Relaxed structures from a DFT study of interstitial H in amorphous InGaZnO4

They can include metastable forms and reference structures, such as a clean host or a free molecule. Learned potentials proposed many of the starting structures, and made any amorphous part.

A periodic cell (24 Ga, 1 H, 24 In, 96 O and 24 Zn atoms, charge -1), relaxed in r2SCAN:
169
Lattice="12.9318 0 0 0 12.9318 0 0 0 12.9318" pbc="T T T"
O 11.112 1.655 0.105
In 7.747 3.492 0.2
O 4.647 8.587 0.164
Zn 2.785 9.048 0.199
O 0.135 6.267 0.29
Zn 11.127 6.063 0.386
In 6.389 7.134 0.363
O 1.767 11.838 0.479
O 7.886 1.396 0.622
O 2.498 1.564 0.553
Ga 3.286 5.476 0.672
O 7.781 5.551 0.729
O 4.952 0.886 0.849
Ga 1.366 2.963 0.842
O 1.142 9.156 1.031
Ga 0.319 10.854 1.068
In 5.632 10.179 1.184
O 4.934 5.82 1.32
In 11 3.255 1.538
Ga 0.579 7.512 1.57
Ga 8.716 11.615 1.557
Zn 10.453 8.628 1.729
Zn 2.846 12.847 1.681
O 2.302 4.266 1.754
O 6.859 8.629 1.885
O 0.01 2.654 2.004
O 6.884 11.796 1.956
O 8.939 3.362 2.055
O 10.866 5.343 2.227
O 4.118 11.281 2.323
O 2.028 6.672 2.362
O 9.579 10.201 2.365
O 9.676 12.895 2.494
In 8.749 5.465 2.576
In 8.409 1.503 2.839
O 12.215 8.091 2.772
O 12.692 11.066 2.802
In 5.341 0.105 2.954
Zn 5.337 5.386 3.085
O 9.418 7.457 3.09
O 6.431 1.83 3.273
Ga 1.535 4.971 3.298
O 3.129 0.765 3.365
Zn 10.952 11.683 3.407
In 8.054 9 3.533
Ga 2.97 7.384 3.817
O 2.415 9.092 3.759
Zn 0.424 9.582 3.837
Ga 12.923 2.365 3.855
O 11.129 2.753 3.878
O 7.124 5.044 3.856
Ga 3.66 10.471 3.948
Zn 3.305 2.59 3.972
In 11.208 6.579 3.955
O 4.743 7.026 3.991
O 1.53 3.315 4.217
O 4.554 3.958 4.229
O 12.905 5.415 4.266
O 5.291 9.756 4.364
O 0.259 0.727 4.598
O 2.445 5.838 4.793
Ga 1.996 0.232 4.925
In 6.424 3.183 4.863
O 9.505 5.193 4.938
O 8.523 2.273 5.038
O 8.217 10.377 5.004
O 5.415 12.503 4.992
O 2.611 11.459 5.069
Ga 10.031 3.362 5.183
O 7.288 7.623 5.249
Ga 5.471 8.209 5.345
O 10.707 11.976 5.272
Ga 7.641 5.795 5.583
Zn 6.481 11.018 5.623
O 0.299 9.506 5.729
O 3.047 1.5 5.838
Zn 4.23 5.549 5.756
Ga 0.928 5.354 5.89
O 11.393 7.13 5.972
Zn 12.08 12.859 6.242
O 6.149 4.87 6.342
Ga 9.417 11.152 6.34
O 4.356 7.401 6.561
Zn 1.577 10.711 6.591
In 4.788 0.589 6.66
Zn 8.04 1.246 6.659
O 6.231 2.146 6.707
Ga 12.798 8.076 6.747
O 0.543 3.786 6.769
O 7.824 12.216 6.811
O 10.506 3.582 6.928
O 6.056 9.485 6.942
O 0.987 12.591 6.924
In 10.399 5.689 7.097
O 1.053 6.683 7.117
O 3.314 4.569 7.232
O 9.63 9.466 7.203
In 2.28 2.74 7.3
O 8.419 6.207 7.292
In 7.899 8.434 7.251
O 10.403 11.812 7.935
In 5.213 3.761 8.013
O 2.565 9.979 8.017
O 11.778 1.168 8.057
In 4.295 8.857 8.057
O 4.07 1.906 8.335
In 12.138 3.342 8.348
O 12.431 8.707 8.428
O 5.18 12.396 8.354
Zn 2.381 5.943 8.515
O 8.514 1.186 8.633
Zn 10.898 10.015 8.63
O 11.548 5.415 8.767
In 7.185 12.284 8.845
In 0.622 0.181 8.916
Ga 10.25 0.446 8.885
O 1.223 2.326 9.068
O 7.287 7.718 9.1
Zn 7.7 5.817 9.209
O 3.032 7.565 9.273
O 6.668 4.095 9.515
Zn 11.802 7.147 9.539
In 1.335 9.38 9.616
Ga 4.461 0.667 9.74
O 4.021 4.423 9.736
O 0.283 11.223 9.694
O 7.78 10.643 9.894
Zn 7.467 2.317 9.995
O 5.162 9.291 10.012
H 10.313 7.653 10.102
O 11.278 2.953 10.231
O 1.295 5.315 10.154
Ga 6.969 9.036 10.345
O 3.181 12.302 10.263
O 6.309 0.706 10.479
O 10.704 10.056 10.538
In 2.293 3.509 10.611
O 8.991 5.533 10.608
O 10.257 12.912 10.675
O 0.159 7.935 10.895
Ga 10 4.08 10.984
Ga 5.306 4.54 11.032
Zn 4.18 10.777 10.955
O 0.168 0.587 11.064
O 3.579 1.752 11.102
In 4.07 7.704 11.059
Zn 9.236 11.062 11.119
Zn 11.915 11.73 11.098
O 2.702 9.51 11.254
O 8.729 2.752 11.385
O 5.585 6.299 11.436
Zn 9.222 7.326 11.402
Ga 12.181 2.123 11.632
Ga 1.018 6.435 11.578
In 2.086 0.218 11.815
Zn 11.689 9.02 11.848
O 7.629 8.327 11.903
O 0.702 3.2 12.082
O 5.9 3.207 12.19
Zn 9.478 0.939 12.304
O 5.483 11.237 12.306
O 3.486 4.044 12.401
O 2.647 6.786 12.429
In 6.552 0.036 12.632
O 10.708 4.369 12.641
O 8.576 11.929 12.676
Ga 4.268 2.319 12.791
O 11.936 10.74 12.785
O 10.518 7.835 12.914

A periodic cell (24 Ga, 1 H, 24 In, 96 O and 24 Zn atoms, charge -1), relaxed in HSE06:
169
Lattice="12.9318 0 0 0 12.9318 0 0 0 12.9318" pbc="T T T"
O 11.103 1.679 0.091
In 7.726 3.486 0.208
O 4.665 8.585 0.157
Zn 2.789 9.012 0.181
O 0.145 6.313 0.281
Zn 11.152 6.07 0.402
In 6.382 7.13 0.364
O 2.488 1.579 0.531
O 1.777 11.864 0.475
O 7.858 1.401 0.627
Ga 3.296 5.467 0.66
O 7.756 5.534 0.747
O 4.926 0.876 0.847
Ga 1.36 2.972 0.832
O 1.176 9.168 1.065
Ga 0.347 10.862 1.065
In 5.634 10.169 1.195
O 4.926 5.83 1.328
In 10.995 3.262 1.531
Ga 0.587 7.531 1.582
Ga 8.7 11.621 1.561
Zn 2.929 12.868 1.63
O 2.274 4.292 1.736
Zn 10.449 8.628 1.733
O 6.85 8.625 1.896
O 12.93 2.658 1.985
O 8.94 3.357 2.045
O 6.876 11.791 1.966
O 10.855 5.342 2.236
O 4.136 11.27 2.342
O 2.009 6.68 2.392
O 9.559 10.201 2.353
O 9.654 12.901 2.493
In 8.749 5.461 2.573
In 8.407 1.514 2.834
O 12.206 8.087 2.77
O 12.684 11.061 2.787
In 5.358 0.081 2.985
Zn 5.341 5.391 3.092
O 9.411 7.451 3.093
O 6.441 1.799 3.299
Ga 1.524 4.976 3.298
O 3.159 0.771 3.352
Zn 10.941 11.682 3.388
In 8.057 8.992 3.53
Ga 12.918 2.349 3.831
Ga 2.961 7.374 3.839
O 2.417 9.082 3.786
Zn 0.426 9.595 3.841
O 11.131 2.749 3.872
O 7.134 5.037 3.855
Zn 3.298 2.599 3.979
In 11.208 6.581 3.951
O 4.731 7.015 4.008
Ga 3.652 10.464 3.959
O 1.517 3.309 4.187
O 4.571 3.947 4.224
O 12.9 5.42 4.271
O 5.27 9.747 4.393
O 0.277 0.722 4.582
O 2.439 5.821 4.799
Ga 2.017 0.24 4.87
In 6.429 3.183 4.86
O 9.506 5.192 4.933
O 8.526 2.279 5.037
O 8.204 10.36 4.997
O 5.404 12.491 5.015
O 2.597 11.466 5.062
Ga 10.033 3.364 5.172
O 7.283 7.615 5.255
O 10.693 11.957 5.257
Ga 5.469 8.198 5.354
Ga 7.644 5.789 5.58
Zn 6.472 10.998 5.637
O 0.3 9.512 5.731
O 3.031 1.489 5.845
Zn 4.232 5.542 5.763
Ga 0.921 5.353 5.89
O 11.393 7.138 5.96
Zn 12.077 12.813 6.226
O 6.162 4.854 6.341
Ga 9.407 11.144 6.33
O 4.358 7.395 6.566
Zn 1.577 10.725 6.602
In 4.779 0.598 6.661
Zn 8.023 1.236 6.652
O 6.22 2.142 6.69
Ga 12.798 8.084 6.742
O 0.561 3.792 6.782
O 7.827 12.204 6.818
O 10.523 3.6 6.907
O 6.054 9.462 6.959
O 0.945 12.577 6.957
In 10.404 5.695 7.075
O 1.05 6.69 7.104
O 3.328 4.551 7.237
In 7.891 8.42 7.248
O 9.598 9.474 7.21
In 2.284 2.736 7.307
O 8.431 6.204 7.281
O 10.427 11.818 7.912
In 5.211 3.752 8.013
O 2.56 9.946 8.017
O 11.748 1.196 8.081
In 4.29 8.839 8.061
O 4.074 1.901 8.33
In 12.128 3.356 8.339
O 5.185 12.415 8.346
O 12.435 8.726 8.419
Zn 2.372 5.948 8.508
O 8.496 1.167 8.635
Zn 10.878 10.01 8.628
O 11.571 5.434 8.719
In 7.172 12.28 8.842
In 0.564 0.209 8.914
Ga 10.233 0.435 8.879
O 1.222 2.33 9.06
O 7.327 7.72 9.104
Zn 7.717 5.807 9.2
O 3.081 7.536 9.272
O 6.663 4.089 9.507
Zn 11.826 7.151 9.521
In 1.334 9.414 9.625
Ga 4.463 0.668 9.745
O 4.024 4.391 9.738
O 0.324 11.257 9.732
O 7.76 10.658 9.907
Zn 7.465 2.309 10.006
O 5.175 9.273 10.008
H 10.344 7.676 10.118
O 11.285 2.993 10.235
O 1.312 5.327 10.167
Ga 6.978 9.031 10.342
O 3.232 12.294 10.314
O 6.301 0.702 10.491
O 10.699 10.081 10.537
In 2.287 3.514 10.609
O 9.017 5.536 10.59
O 10.252 12.917 10.669
O 0.18 7.952 10.879
Ga 9.996 4.083 11.008
Ga 5.304 4.53 11.025
Zn 4.207 10.754 10.979
O 0.169 0.612 11.062
O 3.558 1.758 11.089
In 4.087 7.695 11.053
Zn 9.224 11.087 11.113
Zn 11.915 11.734 11.105
O 2.717 9.487 11.241
O 8.718 2.767 11.4
O 5.575 6.282 11.447
Zn 9.222 7.322 11.406
Ga 12.18 2.145 11.625
Ga 1.035 6.461 11.575
In 2.075 0.218 11.798
Zn 11.676 9.017 11.833
O 7.618 8.31 11.9
O 0.699 3.214 12.076
O 5.888 3.208 12.196
Zn 9.472 0.943 12.314
O 5.504 11.228 12.335
O 3.48 4.039 12.399
O 2.661 6.792 12.435
In 6.537 0.035 12.644
O 10.71 4.383 12.653
O 8.573 11.949 12.685
Ga 4.252 2.312 12.773
O 11.975 10.726 12.777
O 10.517 7.834 12.916

A periodic cell (24 Ga, 24 In, 96 O and 24 Zn atoms), relaxed in r2SCAN:
168
Lattice="12.9318 0 0 0 12.9318 0 0 0 12.9318" pbc="T T T"
O 11.11 1.636 0.105
In 7.805 3.552 0.111
Zn 2.769 9.7 0.207
O 0.183 6.252 0.33
O 4.494 8.705 0.257
Zn 11.206 6.04 0.423
In 6.236 7.21 0.449
O 7.923 1.44 0.513
O 1.826 11.654 0.452
O 2.442 1.431 0.596
O 7.893 5.728 0.558
Ga 1.47 2.969 0.844
Ga 3.261 5.431 0.768
O 5.031 0.984 0.856
O 1.152 9.153 1.013
Ga 0.222 10.78 1.014
In 5.625 10.248 1.163
O 4.944 5.776 1.344
In 11.025 3.244 1.527
Ga 8.698 11.613 1.544
Ga 0.659 7.521 1.578
Zn 10.486 8.647 1.699
Zn 2.69 12.791 1.778
O 2.351 4.215 1.922
O 6.789 8.672 1.929
O 6.859 11.855 1.909
O 0.056 2.674 1.982
O 8.912 3.413 1.976
O 10.879 5.328 2.244
O 9.57 10.2 2.335
O 4.078 11.304 2.322
O 2.038 6.63 2.421
In 8.752 5.503 2.506
O 9.647 12.909 2.466
O 12.236 8.09 2.747
O 12.644 11.088 2.74
In 8.387 1.536 2.757
In 5.289 0.163 2.932
O 9.421 7.47 3.049
Zn 5.322 5.378 3.128
O 6.427 1.864 3.238
O 3.097 0.778 3.396
Ga 1.508 4.956 3.41
Zn 10.927 11.728 3.408
In 8.064 9.003 3.531
Ga 12.926 2.328 3.819
O 11.122 2.728 3.805
O 7.145 5.074 3.8
O 2.397 9.095 3.769
Zn 0.412 9.613 3.787
In 11.207 6.593 3.94
Ga 2.953 7.389 3.862
Zn 3.271 2.613 3.985
O 4.722 7.012 4.041
Ga 3.655 10.471 3.951
O 1.487 3.296 4.315
O 4.552 3.959 4.282
O 12.883 5.436 4.368
O 5.27 9.753 4.39
O 0.252 0.707 4.603
In 6.461 3.191 4.84
O 9.512 5.192 4.923
O 2.413 5.876 4.904
Ga 1.984 0.239 5.014
O 8.535 2.272 4.991
O 8.215 10.415 4.965
O 5.429 12.53 4.966
Ga 10.044 3.357 5.123
O 2.624 11.465 5.075
O 7.302 7.633 5.241
O 10.705 12 5.275
Ga 5.481 8.214 5.379
Ga 7.696 5.809 5.551
Zn 6.477 11.026 5.597
O 0.261 9.586 5.683
Zn 4.266 5.552 5.755
O 3.074 1.504 5.881
O 11.297 7.196 5.945
Ga 0.907 5.424 6
O 6.233 4.857 6.309
Ga 9.415 11.152 6.323
Zn 12.097 12.84 6.26
Zn 8.088 1.229 6.617
O 4.416 7.368 6.626
Zn 1.611 10.69 6.581
In 4.828 0.587 6.659
O 6.283 2.14 6.697
Ga 12.675 8.188 6.684
O 7.817 12.215 6.804
O 10.569 3.559 6.854
O 0.635 3.853 6.897
O 6.066 9.491 6.947
O 1.029 12.586 6.92
In 10.435 5.671 7.077
O 9.644 9.454 7.143
O 0.862 6.75 7.24
In 2.348 2.765 7.344
O 3.457 4.566 7.281
O 8.464 6.227 7.288
In 7.909 8.441 7.252
O 10.382 11.772 7.94
In 5.344 3.736 7.977
O 2.577 9.955 8.021
O 11.822 1.109 8.074
In 4.319 8.838 8.099
In 12.141 3.255 8.325
O 4.15 1.958 8.351
O 12.425 8.686 8.424
O 5.186 12.408 8.376
O 8.557 1.183 8.613
Zn 10.887 9.96 8.615
Zn 2.865 5.794 8.743
O 11.514 5.305 8.784
In 7.206 12.289 8.842
In 0.72 0.143 8.941
Ga 10.277 0.4 8.885
O 1.288 2.281 9.097
Zn 12.8 6.68 9.094
O 7.32 7.752 9.12
Zn 7.838 5.891 9.206
O 3.063 7.557 9.342
O 6.724 4.191 9.517
In 1.291 9.39 9.586
O 0.186 11.191 9.634
Ga 4.481 0.713 9.739
O 4.022 4.436 9.818
O 7.734 10.666 9.941
Zn 7.535 2.324 9.953
O 5.159 9.313 10.04
O 1.291 5.332 10.124
O 3.089 12.377 10.149
O 11.329 2.925 10.241
Ga 6.971 9.033 10.38
O 6.337 0.763 10.463
O 10.544 9.816 10.485
O 9.187 5.714 10.579
In 2.282 3.468 10.666
O 10.269 12.85 10.677
O 0.201 7.83 10.812
Zn 4.177 10.863 10.789
Ga 10.113 4.164 10.926
Ga 5.431 4.67 10.966
O 0.196 0.529 11.096
O 3.629 1.742 11.142
Zn 11.895 11.684 11.072
In 3.983 7.84 11.206
O 2.664 9.624 11.208
Zn 9.235 10.968 11.152
O 8.77 2.883 11.291
O 5.547 6.41 11.467
Ga 12.209 2.076 11.648
Ga 1.064 6.412 11.634
Zn 11.642 8.839 11.693
In 2.125 0.19 11.844
Zn 8.879 7.017 11.979
O 7.509 8.393 12.015
O 0.698 3.18 12.106
O 5.886 3.378 12.211
Zn 9.498 0.917 12.274
O 5.337 11.341 12.291
O 2.69 6.661 12.439
In 6.556 0.052 12.607
O 3.285 3.906 12.576
O 10.701 4.38 12.643
O 11.906 10.604 12.676
O 8.557 11.908 12.66
Ga 4.327 2.352 12.799
O 10.488 7.769 12.908

A periodic cell (24 Ga, 1 H, 24 In, 96 O and 24 Zn atoms, charge +1), relaxed in r2SCAN:
169
Lattice="12.9318 0 0 0 12.9318 0 0 0 12.9318" pbc="T T T"
O 10.518 7.886 0.023
O 11.13 1.669 0.062
In 7.781 3.5 0.132
O 4.594 8.627 0.146
Zn 2.76 9.123 0.241
In 6.382 7.174 0.338
Zn 11.06 6.119 0.423
O 7.965 1.392 0.481
O 0.084 6.337 0.466
O 1.66 11.878 0.472
O 2.564 1.56 0.609
Ga 3.305 5.469 0.677
O 7.774 5.571 0.665
O 5.059 0.939 0.834
Ga 1.417 2.962 0.855
O 1.08 9.172 1.017
Ga 0.223 10.853 1.024
In 5.61 10.2 1.147
O 4.924 5.902 1.323
In 11.019 3.283 1.505
Ga 8.686 11.572 1.563
Ga 0.555 7.577 1.732
O 2.284 4.314 1.76
Zn 10.42 8.641 1.78
Zn 2.709 12.802 1.755
O 6.794 8.636 1.907
O 6.86 11.799 1.922
O 0.018 2.634 1.962
O 8.943 3.363 1.982
O 10.822 5.348 2.232
O 4.078 11.281 2.31
O 2.014 6.704 2.443
O 9.539 10.195 2.429
In 8.715 5.474 2.516
O 9.664 12.88 2.455
O 12.601 11.085 2.75
In 8.428 1.509 2.787
In 5.319 0.124 2.905
O 12.163 8.143 2.88
Zn 5.396 5.421 3.04
O 9.361 7.45 3.105
O 6.46 1.818 3.234
Ga 1.507 4.992 3.324
O 3.117 0.763 3.371
Zn 10.873 11.674 3.457
In 7.985 8.982 3.562
Ga 12.92 2.357 3.816
O 11.129 2.761 3.835
O 7.141 5.051 3.833
O 2.382 9.108 3.792
Zn 0.397 9.672 3.834
Zn 3.292 2.597 3.932
Ga 2.928 7.399 3.909
In 11.139 6.57 3.976
Ga 3.652 10.484 3.951
O 4.59 3.931 4.128
O 4.687 6.938 4.15
O 1.522 3.315 4.181
O 12.849 5.41 4.264
O 5.239 9.708 4.409
O 0.267 0.739 4.605
In 6.464 3.16 4.824
O 2.366 5.856 4.88
Ga 2.012 0.27 4.961
O 8.54 2.264 4.999
O 9.502 5.199 4.977
O 8.2 10.343 5.045
O 5.389 12.499 4.958
Ga 10.035 3.362 5.149
O 2.588 11.478 5.055
O 7.222 7.608 5.292
O 10.699 11.975 5.34
Zn 4.282 5.394 5.547
Ga 5.41 8.195 5.451
Ga 7.659 5.794 5.582
Zn 6.475 11.036 5.598
O 0.249 9.608 5.723
O 3.076 1.549 5.838
Ga 0.799 5.402 5.914
O 11.411 7.078 5.995
Zn 12.124 12.87 6.212
O 6.171 4.854 6.291
Ga 9.416 11.103 6.386
In 4.816 0.611 6.64
Zn 8.09 1.241 6.641
Zn 1.576 10.75 6.575
O 6.278 2.148 6.695
O 4.213 7.473 6.707
Ga 12.706 8.184 6.691
O 0.572 3.802 6.768
O 7.822 12.22 6.805
O 10.494 3.545 6.905
O 1.024 12.636 6.931
O 6.039 9.491 6.952
In 10.368 5.664 7.142
O 9.673 9.357 7.139
O 3.458 4.596 7.151
O 0.976 6.738 7.184
In 2.336 2.813 7.304
O 8.406 6.213 7.322
In 7.891 8.428 7.258
Zn 2.9 6.367 7.856
In 5.298 3.783 8.001
O 11.777 1.056 8.093
In 4.291 9.075 8.102
O 2.528 10.106 8.062
O 10.282 11.642 8.073
O 4.113 1.963 8.334
In 12.117 3.213 8.256
O 5.153 12.401 8.346
O 12.445 8.681 8.437
O 8.565 1.178 8.642
O 11.642 5.333 8.703
Zn 10.789 9.829 8.715
In 7.181 12.328 8.834
In 0.711 0.144 8.937
Ga 10.245 0.329 8.902
O 1.259 2.36 9.059
Zn 12.71 6.815 9.134
O 7.312 7.795 9.146
Zn 7.754 5.905 9.294
O 2.917 7.62 9.284
O 6.706 4.198 9.525
In 1.306 9.449 9.636
Ga 4.46 0.693 9.717
O 4.011 4.471 9.732
O 0.114 11.199 9.697
O 7.734 10.714 9.925
Zn 7.532 2.356 9.987
O 5.105 9.355 10.037
O 11.389 3.094 10.229
O 3.068 12.368 10.198
O 6.325 0.761 10.438
O 0.924 5.277 10.438
Ga 6.918 9.122 10.361
O 9.317 5.896 10.478
O 10.219 9.325 10.538
In 2.379 3.49 10.594
H 0.124 4.737 10.576
O 10.269 12.768 10.706
Ga 10.094 4.289 10.94
O 0.162 7.913 10.854
O 0.202 0.632 11.045
Ga 5.331 4.593 11.006
Zn 4.095 10.851 10.962
O 3.63 1.751 11.122
In 4.019 7.743 11.05
Zn 9.271 10.911 11.124
Zn 12.002 11.901 11.186
O 8.774 3.025 11.274
O 2.646 9.56 11.278
O 5.558 6.358 11.413
Zn 9.237 7.652 11.38
Ga 12.202 2.186 11.618
Ga 0.952 6.578 11.822
Zn 11.703 8.975 11.78
In 2.116 0.292 11.857
O 7.543 8.451 11.948
O 0.796 3.15 12.066
O 5.919 3.26 12.159
O 5.415 11.296 12.282
Zn 9.556 0.789 12.371
O 3.492 4.04 12.415
O 2.651 6.771 12.433
In 6.582 0.032 12.577
O 10.882 4.422 12.589
O 11.884 10.705 12.662
O 8.609 11.842 12.673
Ga 4.334 2.34 12.803

A periodic cell (24 Ga, 1 H, 24 In, 96 O and 24 Zn atoms, charge +1), relaxed in HSE06:
169
Lattice="12.9318 0 0 0 12.9318 0 0 0 12.9318" pbc="T T T"
O 11.119 1.688 0.046
O 10.519 7.886 0.024
In 7.763 3.496 0.135
O 4.614 8.624 0.145
Zn 2.769 9.093 0.23
In 6.373 7.168 0.339
Zn 11.083 6.124 0.441
O 7.941 1.394 0.48
O 0.091 6.384 0.453
O 1.68 11.901 0.462
O 2.549 1.578 0.577
Ga 3.312 5.463 0.664
O 7.747 5.555 0.69
O 5.021 0.918 0.834
Ga 1.409 2.975 0.843
O 1.112 9.189 1.05
Ga 0.259 10.869 1.028
In 5.618 10.187 1.167
O 4.914 5.909 1.331
In 11.012 3.289 1.496
Ga 8.671 11.575 1.573
O 2.255 4.34 1.742
Ga 0.561 7.597 1.737
Zn 2.809 12.826 1.693
Zn 10.417 8.64 1.784
O 0.005 2.643 1.943
O 6.797 8.631 1.917
O 6.855 11.793 1.941
O 8.944 3.358 1.971
O 10.812 5.346 2.243
O 4.099 11.273 2.328
O 9.526 10.195 2.423
In 8.715 5.469 2.516
O 1.991 6.712 2.471
O 9.645 12.888 2.451
O 12.6 11.082 2.741
In 8.431 1.519 2.785
In 5.342 0.106 2.935
O 12.157 8.14 2.876
Zn 5.4 5.428 3.045
O 9.358 7.442 3.107
O 6.473 1.797 3.25
Ga 1.493 5 3.321
O 3.151 0.775 3.353
Zn 10.863 11.666 3.434
In 7.992 8.972 3.563
Ga 12.916 2.347 3.791
O 11.13 2.758 3.832
O 7.151 5.045 3.832
O 2.385 9.099 3.815
Zn 0.399 9.68 3.839
Zn 3.287 2.611 3.937
Ga 2.922 7.39 3.927
In 11.14 6.574 3.974
Ga 3.643 10.477 3.961
O 4.608 3.923 4.126
O 1.509 3.314 4.153
O 4.679 6.932 4.16
O 12.846 5.417 4.275
O 5.22 9.703 4.434
O 0.288 0.736 4.579
In 6.473 3.16 4.818
Ga 2.037 0.279 4.898
O 2.366 5.838 4.881
O 8.544 2.27 5
O 9.502 5.2 4.971
O 8.188 10.329 5.038
O 2.581 11.49 5.049
O 5.389 12.496 4.978
Ga 10.038 3.367 5.142
O 7.216 7.599 5.298
O 10.684 11.958 5.321
Zn 4.288 5.379 5.546
Ga 5.406 8.187 5.458
Ga 7.662 5.788 5.581
Zn 6.466 11.017 5.611
O 0.258 9.611 5.727
O 3.06 1.538 5.844
Ga 0.804 5.39 5.914
O 11.399 7.103 5.982
Zn 12.132 12.829 6.162
O 6.183 4.839 6.29
Ga 9.407 11.096 6.38
In 4.808 0.621 6.638
Zn 8.069 1.228 6.635
Zn 1.58 10.77 6.587
O 6.267 2.146 6.675
O 4.21 7.466 6.705
Ga 12.709 8.189 6.687
O 0.589 3.801 6.782
O 7.828 12.206 6.815
O 10.513 3.571 6.886
O 6.029 9.465 6.966
O 0.976 12.628 6.954
In 10.376 5.679 7.117
O 3.466 4.578 7.151
O 0.973 6.741 7.165
O 9.635 9.365 7.151
In 2.34 2.804 7.314
O 8.418 6.209 7.313
In 7.877 8.413 7.255
Zn 2.895 6.366 7.84
In 5.293 3.775 7.996
O 11.735 1.099 8.121
In 4.284 9.048 8.111
O 2.531 10.076 8.058
O 10.31 11.645 8.054
O 4.119 1.96 8.329
In 12.107 3.244 8.254
O 5.166 12.425 8.333
O 12.453 8.696 8.429
O 8.544 1.156 8.65
O 11.651 5.359 8.664
Zn 10.773 9.818 8.709
In 7.17 12.32 8.834
In 0.616 0.183 8.92
Ga 10.225 0.317 8.902
O 1.257 2.361 9.054
Zn 12.715 6.833 9.13
O 7.329 7.789 9.143
Zn 7.769 5.894 9.287
O 2.948 7.6 9.282
O 6.691 4.189 9.516
In 1.316 9.479 9.643
Ga 4.469 0.69 9.722
O 4.003 4.449 9.733
O 0.155 11.231 9.724
O 7.717 10.716 9.927
Zn 7.527 2.348 9.998
O 5.116 9.329 10.033
O 11.395 3.139 10.233
O 3.153 12.346 10.265
O 0.923 5.29 10.449
Ga 6.925 9.108 10.356
O 6.318 0.751 10.454
O 9.324 5.895 10.479
O 10.217 9.337 10.544
In 2.371 3.49 10.593
H 0.132 4.748 10.599
O 10.267 12.755 10.704
O 0.176 7.935 10.844
O 0.201 0.657 11.043
Ga 10.085 4.296 10.962
Ga 5.322 4.58 10.998
In 4.029 7.73 11.045
Zn 4.136 10.818 10.999
O 3.611 1.763 11.106
Zn 9.253 10.923 11.121
Zn 12.01 11.914 11.199
O 8.755 3.049 11.283
O 2.664 9.534 11.271
O 5.541 6.339 11.425
Zn 9.241 7.655 11.383
Ga 12.198 2.208 11.611
In 2.11 0.291 11.831
Ga 0.963 6.604 11.813
Zn 11.7 8.984 11.784
O 7.534 8.425 11.94
O 0.788 3.17 12.057
O 5.905 3.259 12.168
O 5.459 11.271 12.316
Zn 9.556 0.77 12.397
O 3.484 4.036 12.412
O 2.657 6.778 12.438
In 6.567 0.032 12.594
O 10.876 4.432 12.603
O 11.926 10.707 12.665
O 8.608 11.851 12.687
Ga 4.318 2.33 12.787
